Relaxed structures from a DFT study of CH3C(CH2)CH2 adsorbed on Si-terminated tetragonal MoSi2(112)

They can include metastable forms and reference structures, such as a clean host or a free molecule. Learned potentials proposed many of the starting structures, and made any amorphous part.

A slab (C4H7Mo24Si60), relaxed in rev-vdW-DF2 with the first 48 atoms held:
95
Lattice="12.8556 0 0 -3.222 9.6417 0 0 0 25" pbc="T T F"
Si 3.178 3.18 6
Si 9.606 3.18 6
Si -0.039 6.394 6
Si 6.389 6.394 6
Si 3.172 9.608 6
Si 9.6 9.608 6
Si 5.609 2.397 6.673
Si 12.036 2.397 6.673
Si 2.392 5.611 6.673
Si 8.82 5.611 6.673
Si -0.825 8.825 6.673
Si 5.603 8.825 6.673
Mo 1.581 1.583 7.321
Mo 8.009 1.583 7.321
Mo 4.793 4.797 7.321
Mo 11.22 4.797 7.321
Mo 1.576 8.011 7.321
Mo 8.004 8.011 7.321
Si 3.982 0.769 7.968
Si 10.41 0.769 7.968
Si 0.765 3.983 7.968
Si 7.193 3.983 7.968
Si 3.977 7.197 7.968
Si 10.404 7.197 7.968
Si 3.196 3.199 8.641
Si 9.624 3.199 8.641
Si -0.02 6.413 8.641
Si 6.407 6.413 8.641
Si 3.191 9.627 8.641
Si 9.619 9.627 8.641
Mo 5.597 2.385 9.289
Mo 12.024 2.385 9.289
Mo 2.38 5.599 9.289
Mo 8.808 5.599 9.289
Mo -0.836 8.813 9.289
Mo 5.591 8.813 9.289
Si 1.57 1.571 9.937
Si 7.997 1.571 9.937
Si 4.781 4.785 9.937
Si 11.209 4.785 9.937
Si 1.564 7.999 9.937
Si 7.992 7.999 9.937
Si 4 0.787 10.609
Si 10.428 0.787 10.609
Si 0.784 4.001 10.609
Si 7.212 4.001 10.609
Si 3.995 7.215 10.609
Si 10.423 7.215 10.609
Mo -0.014 6.418 11.236
Mo 3.182 9.619 11.231
Mo 3.194 3.191 11.273
Mo 9.636 3.212 11.297
Mo 6.391 6.412 11.269
Mo 9.614 9.611 11.261
Si -0.763 2.326 11.851
Si 5.59 2.407 11.874
Si 2.391 5.62 11.852
Si 8.746 5.68 11.852
Si -0.822 8.827 11.857
Si 5.633 8.798 11.878
Si 7.996 1.568 12.512
Si -1.543 4.897 12.499
Si 1.547 1.591 12.803
Si 4.809 4.779 12.767
Si 1.552 7.987 12.761
Si 7.981 7.981 12.882
Mo 10.39 0.804 13.146
Mo 4.021 0.797 13.178
Mo 0.774 4.032 13.16
Mo 7.226 3.962 13.152
Mo -2.403 7.208 13.156
Mo 4.011 7.235 13.171
Si 3.137 9.559 13.76
Si 3.204 3.137 13.883
Si 6.391 6.338 13.914
Si -0.014 6.421 13.862
Si 9.507 9.64 13.9
Si 11.371 3 14.071
Si 9.407 4.963 14.081
Si 2.543 5.551 14.305
Si -0.892 8.957 14.312
Si 5.914 2.234 14.508
Si 5.484 9.069 14.507
Si 8.89 2.457 14.563
C 8.478 0.182 16.287
C 8.167 1.711 16.261
C 6.637 2.014 16.296
H 9.436 0.015 16.809
H 6.468 2.971 16.817
H 4.474 9.279 16.843
H 6.094 1.23 16.852
H 9.96 2.246 17.408
C 8.871 2.412 17.436
H 8.691 3.499 17.422
H 8.495 2.021 18.397

A slab (C4H7Mo24Si60), relaxed in rev-vdW-DF2 with the first 48 atoms held:
95
Lattice="12.8556 0 0 -3.222 9.6417 0 0 0 25" pbc="T T F"
Si 3.178 3.18 6
Si 9.606 3.18 6
Si -0.039 6.394 6
Si 6.389 6.394 6
Si 3.172 9.608 6
Si 9.6 9.608 6
Si 5.609 2.397 6.673
Si 12.036 2.397 6.673
Si 2.392 5.611 6.673
Si 8.82 5.611 6.673
Si -0.825 8.825 6.673
Si 5.603 8.825 6.673
Mo 1.581 1.583 7.321
Mo 8.009 1.583 7.321
Mo 4.793 4.797 7.321
Mo 11.22 4.797 7.321
Mo 1.576 8.011 7.321
Mo 8.004 8.011 7.321
Si 3.982 0.769 7.968
Si 10.41 0.769 7.968
Si 0.765 3.983 7.968
Si 7.193 3.983 7.968
Si 3.977 7.197 7.968
Si 10.404 7.197 7.968
Si 3.196 3.199 8.641
Si 9.624 3.199 8.641
Si -0.02 6.413 8.641
Si 6.407 6.413 8.641
Si 3.191 9.627 8.641
Si 9.619 9.627 8.641
Mo 5.597 2.385 9.289
Mo 12.024 2.385 9.289
Mo 2.38 5.599 9.289
Mo 8.808 5.599 9.289
Mo -0.836 8.813 9.289
Mo 5.591 8.813 9.289
Si 1.57 1.571 9.937
Si 7.997 1.571 9.937
Si 4.781 4.785 9.937
Si 11.209 4.785 9.937
Si 1.564 7.999 9.937
Si 7.992 7.999 9.937
Si 4 0.787 10.609
Si 10.428 0.787 10.609
Si 0.784 4.001 10.609
Si 7.212 4.001 10.609
Si 3.995 7.215 10.609
Si 10.423 7.215 10.609
Mo 3.192 3.196 11.277
Mo 9.619 3.193 11.259
Mo -0.031 6.403 11.262
Mo 6.401 6.412 11.271
Mo 3.195 9.631 11.293
Mo 9.612 9.613 11.256
Si 12.045 2.397 11.847
Si 2.387 5.611 11.847
Si 8.825 5.614 11.844
Si -0.829 8.821 11.848
Si 5.617 2.393 11.872
Si 5.598 8.833 11.871
Si 1.579 1.58 12.748
Si 8.013 1.589 12.697
Si 4.797 4.801 12.726
Si 11.224 4.796 12.726
Si 1.553 7.993 12.712
Si 8.003 8.012 12.736
Mo 4.026 0.799 13.15
Mo 10.445 0.796 13.144
Mo 0.809 4.017 13.181
Mo 7.218 4.023 13.151
Mo 4.01 7.233 13.153
Mo 10.436 7.235 13.176
Si 9.596 3.174 13.846
Si 3.212 3.186 13.874
Si -0.033 6.409 13.867
Si 6.392 6.417 13.873
Si 9.599 9.624 13.85
Si 3.055 9.486 13.953
Si 12.024 2.467 14.317
Si 8.866 5.616 14.307
Si 2.45 5.67 14.317
Si -0.789 8.906 14.326
Si 5.609 2.484 14.45
Si 5.699 8.814 14.448
C 6.735 0.297 15.86
C 6.346 1.775 16.108
C 4.989 9.544 16.109
H 7.222 2.399 16.341
H 8.837 0.774 16.353
H 2.781 7.952 16.435
H 1.521 9.219 16.432
C 2.58 9.013 16.652
H 5.634 1.867 16.946
H 5.074 8.823 16.939
H 2.748 9.183 17.732

A slab (C4H7Mo24Si60), relaxed in rev-vdW-DF2 with the first 48 atoms held:
95
Lattice="12.8556 0 0 -3.222 9.6417 0 0 0 25" pbc="T T F"
Si 3.178 3.18 6
Si 9.606 3.18 6
Si -0.039 6.394 6
Si 6.389 6.394 6
Si 3.172 9.608 6
Si 9.6 9.608 6
Si 5.609 2.397 6.673
Si 12.036 2.397 6.673
Si 2.392 5.611 6.673
Si 8.82 5.611 6.673
Si -0.825 8.825 6.673
Si 5.603 8.825 6.673
Mo 1.581 1.583 7.321
Mo 8.009 1.583 7.321
Mo 4.793 4.797 7.321
Mo 11.22 4.797 7.321
Mo 1.576 8.011 7.321
Mo 8.004 8.011 7.321
Si 3.982 0.769 7.968
Si 10.41 0.769 7.968
Si 0.765 3.983 7.968
Si 7.193 3.983 7.968
Si 3.977 7.197 7.968
Si 10.404 7.197 7.968
Si 3.196 3.199 8.641
Si 9.624 3.199 8.641
Si -0.02 6.413 8.641
Si 6.407 6.413 8.641
Si 3.191 9.627 8.641
Si 9.619 9.627 8.641
Mo 5.597 2.385 9.289
Mo 12.024 2.385 9.289
Mo 2.38 5.599 9.289
Mo 8.808 5.599 9.289
Mo -0.836 8.813 9.289
Mo 5.591 8.813 9.289
Si 1.57 1.571 9.937
Si 7.997 1.571 9.937
Si 4.781 4.785 9.937
Si 11.209 4.785 9.937
Si 1.564 7.999 9.937
Si 7.992 7.999 9.937
Si 4 0.787 10.609
Si 10.428 0.787 10.609
Si 0.784 4.001 10.609
Si 7.212 4.001 10.609
Si 3.995 7.215 10.609
Si 10.423 7.215 10.609
Mo 3.187 3.187 11.269
Mo 9.63 3.184 11.272
Mo -0.023 6.401 11.26
Mo 6.396 6.413 11.264
Mo 3.185 9.614 11.257
Mo 9.608 9.616 11.268
Si 2.395 5.619 11.848
Si 8.771 5.643 11.829
Si -0.822 8.833 11.85
Si 5.6 8.834 11.839
Si 5.606 2.395 11.853
Si 12.014 2.389 11.864
Si 8.02 1.573 12.642
Si -1.535 4.779 12.607
Si 1.589 1.565 12.741
Si 4.808 4.765 12.718
Si 1.594 7.994 12.74
Si 8.035 7.985 12.736
Mo 7.22 3.983 13.123
Mo 4.028 0.803 13.181
Mo 10.438 0.812 13.192
Mo 0.816 4.015 13.179
Mo -2.394 7.232 13.16
Mo 4.023 7.231 13.172
Si 3.224 9.577 13.829
Si 3.238 3.121 13.875
Si 6.444 6.251 13.9
Si 0.018 6.355 13.86
Si 9.644 9.568 13.872
Si 9.364 5.17 14.107
Si -0.655 2.325 14.316
Si 2.663 5.476 14.314
Si 5.952 8.588 14.266
Si -0.606 8.723 14.311
Si 5.901 2.259 14.436
Si 9.262 2.814 14.363
C 6.165 2.369 16.424
C 8.665 2.616 16.409
C 7.498 1.833 16.631
H 6.057 3.441 16.63
H 8.545 3.69 16.597
H 5.346 9.598 16.726
H 9.583 2.206 16.848
H 5.365 1.776 16.887
H 3.561 9.434 16.855
C 7.646 0.424 17.108
H 7.734 0.44 18.212

A slab (C4H7Mo24Si60), relaxed in rev-vdW-DF2 with the first 48 atoms held:
95
Lattice="12.8556 0 0 -3.222 9.6417 0 0 0 25" pbc="T T F"
Si 3.178 3.18 6
Si 9.606 3.18 6
Si -0.039 6.394 6
Si 6.389 6.394 6
Si 3.172 9.608 6
Si 9.6 9.608 6
Si 5.609 2.397 6.673
Si 12.036 2.397 6.673
Si 2.392 5.611 6.673
Si 8.82 5.611 6.673
Si -0.825 8.825 6.673
Si 5.603 8.825 6.673
Mo 1.581 1.583 7.321
Mo 8.009 1.583 7.321
Mo 4.793 4.797 7.321
Mo 11.22 4.797 7.321
Mo 1.576 8.011 7.321
Mo 8.004 8.011 7.321
Si 3.982 0.769 7.968
Si 10.41 0.769 7.968
Si 0.765 3.983 7.968
Si 7.193 3.983 7.968
Si 3.977 7.197 7.968
Si 10.404 7.197 7.968
Si 3.196 3.199 8.641
Si 9.624 3.199 8.641
Si -0.02 6.413 8.641
Si 6.407 6.413 8.641
Si 3.191 9.627 8.641
Si 9.619 9.627 8.641
Mo 5.597 2.385 9.289
Mo 12.024 2.385 9.289
Mo 2.38 5.599 9.289
Mo 8.808 5.599 9.289
Mo -0.836 8.813 9.289
Mo 5.591 8.813 9.289
Si 1.57 1.571 9.937
Si 7.997 1.571 9.937
Si 4.781 4.785 9.937
Si 11.209 4.785 9.937
Si 1.564 7.999 9.937
Si 7.992 7.999 9.937
Si 4 0.787 10.609
Si 10.428 0.787 10.609
Si 0.784 4.001 10.609
Si 7.212 4.001 10.609
Si 3.995 7.215 10.609
Si 10.423 7.215 10.609
Mo 3.198 3.187 11.255
Mo 9.616 3.191 11.261
Mo -0.032 6.41 11.257
Mo 6.402 6.404 11.261
Mo 3.182 9.618 11.262
Mo 9.613 9.62 11.263
Si 5.605 2.405 11.848
Si 2.397 5.616 11.844
Si 8.822 5.616 11.848
Si -0.828 8.834 11.847
Si 5.602 8.83 11.843
Si 12.043 2.401 11.86
Si 8.017 1.573 12.726
Si 4.8 4.787 12.736
Si 11.233 4.776 12.749
Si 1.579 7.998 12.728
Si 8.014 8.001 12.736
Si 1.576 1.587 12.766
Mo 0.805 4.014 13.143
Mo 4.02 0.805 13.168
Mo 10.443 0.804 13.154
Mo 7.239 4.02 13.169
Mo -2.411 7.237 13.175
Mo 4.016 7.235 13.173
Si 9.617 9.625 13.85
Si 9.65 3.137 13.868
Si 3.211 3.16 13.855
Si -0.004 6.362 13.857
Si 6.426 6.373 13.857
Si 3.206 9.58 13.859
Si 5.809 2.311 14.322
Si 2.524 5.545 14.31
Si 9.006 5.532 14.319
Si -0.656 8.758 14.319
Si 5.79 8.764 14.309
Si -0.694 2.373 14.469
C -0.78 2.57 16.398
H 8.154 9.513 16.502
H -0.785 3.662 16.55
H 0.175 2.175 16.786
C 10.887 1.912 17.015
H 9.648 3.645 16.976
C 9.733 2.579 17.199
C 11.038 0.462 17.371
H 8.848 2.087 17.607
H 10.095 0.03 17.733
H 11.805 0.338 18.154

A slab (C4H7Mo24Si60), relaxed in rev-vdW-DF2 with the first 48 atoms held:
95
Lattice="12.8556 0 0 -3.222 9.6417 0 0 0 25" pbc="T T F"
Si 3.178 3.18 6
Si 9.606 3.18 6
Si -0.039 6.394 6
Si 6.389 6.394 6
Si 3.172 9.608 6
Si 9.6 9.608 6
Si 5.609 2.397 6.673
Si 12.036 2.397 6.673
Si 2.392 5.611 6.673
Si 8.82 5.611 6.673
Si -0.825 8.825 6.673
Si 5.603 8.825 6.673
Mo 1.581 1.583 7.321
Mo 8.009 1.583 7.321
Mo 4.793 4.797 7.321
Mo 11.22 4.797 7.321
Mo 1.576 8.011 7.321
Mo 8.004 8.011 7.321
Si 3.982 0.769 7.968
Si 10.41 0.769 7.968
Si 0.765 3.983 7.968
Si 7.193 3.983 7.968
Si 3.977 7.197 7.968
Si 10.404 7.197 7.968
Si 3.196 3.199 8.641
Si 9.624 3.199 8.641
Si -0.02 6.413 8.641
Si 6.407 6.413 8.641
Si 3.191 9.627 8.641
Si 9.619 9.627 8.641
Mo 5.597 2.385 9.289
Mo 12.024 2.385 9.289
Mo 2.38 5.599 9.289
Mo 8.808 5.599 9.289
Mo -0.836 8.813 9.289
Mo 5.591 8.813 9.289
Si 1.57 1.571 9.937
Si 7.997 1.571 9.937
Si 4.781 4.785 9.937
Si 11.209 4.785 9.937
Si 1.564 7.999 9.937
Si 7.992 7.999 9.937
Si 4 0.787 10.609
Si 10.428 0.787 10.609
Si 0.784 4.001 10.609
Si 7.212 4.001 10.609
Si 3.995 7.215 10.609
Si 10.423 7.215 10.609
Mo 3.191 3.192 11.261
Mo 9.615 3.189 11.262
Mo -0.03 6.403 11.262
Mo 6.408 6.401 11.255
Mo 3.181 9.623 11.257
Mo 9.613 9.617 11.26
Si 5.607 2.406 11.845
Si 12.033 2.403 11.847
Si 8.816 5.62 11.848
Si -0.824 8.831 11.841
Si 5.608 8.829 11.845
Si 2.395 5.615 11.864
Si 1.592 1.57 12.726
Si 8.016 1.57 12.726
Si 11.233 4.785 12.723
Si 8.011 7.998 12.737
Si 4.791 4.799 12.756
Si 1.589 7.984 12.753
Mo 4.024 0.813 13.17
Mo 10.451 0.807 13.174
Mo 0.802 4.018 13.159
Mo 7.231 4.019 13.17
Mo -2.404 7.234 13.169
Mo 4.014 7.227 13.151
Si 3.197 3.18 13.843
Si 9.645 3.145 13.86
Si 0.01 6.341 13.889
Si 6.424 6.367 13.857
Si 3.212 9.572 13.85
Si 9.642 9.575 13.856
Si -0.589 2.302 14.315
Si 5.794 2.315 14.316
Si 9.046 5.505 14.319
Si -0.596 8.717 14.295
Si 5.755 8.745 14.311
Si 2.572 5.53 14.477
H 2.178 8.257 16.254
C 2.375 5.485 16.418
H 2.154 4.434 16.658
H -0.266 4.939 16.814
H 3.355 5.756 16.843
C 1.291 6.398 16.883
C 0.013 5.979 16.996
C 1.688 7.822 17.143
H -0.781 6.661 17.308
H 0.826 8.45 17.407
H 2.425 7.873 17.961
